Relaxed crystal structures

Rb2TeO4 (Fd-3m), relaxed in r2SCAN:
{"group": "Fd-3m", "origin": 2, "cell": {"a": 10.398}, "sites": [["Te", "8a", 0.125, 0.125, 0.125], ["Rb", "16d", 0.5, 0.5, 0.5], ["O", "32e", 0.2263, 0.2263, 0.2263]]}

Cs2TeO4 (P4122), relaxed in r2SCAN:
{"group": "P4_122", "cell": {"a": 8.206, "c": 9.007}, "sites": [["Te", "4a", 0, 0.1948, 0], ["Cs", "4b", 0.5, 0.1828, 0], ["Cs", "4c", 0.2752, 0.2752, 0.375], ["O", "8d", 0.1636, 0.3459, 0.0418], ["O", "8d", 0.9818, 0.1651, 0.2232]]}

Rb2TeO4 (P4122), relaxed in r2SCAN:
{"group": "P4_122", "cell": {"a": 7.802, "c": 8.805}, "sites": [["Te", "4a", 0, 0.207, 0], ["Rb", "4b", 0.5, 0.1916, 0], ["Rb", "4c", 0.2753, 0.2753, 0.375], ["O", "8d", 0.1729, 0.3656, 0.0416], ["O", "8d", 0.9791, 0.1745, 0.2263]]}
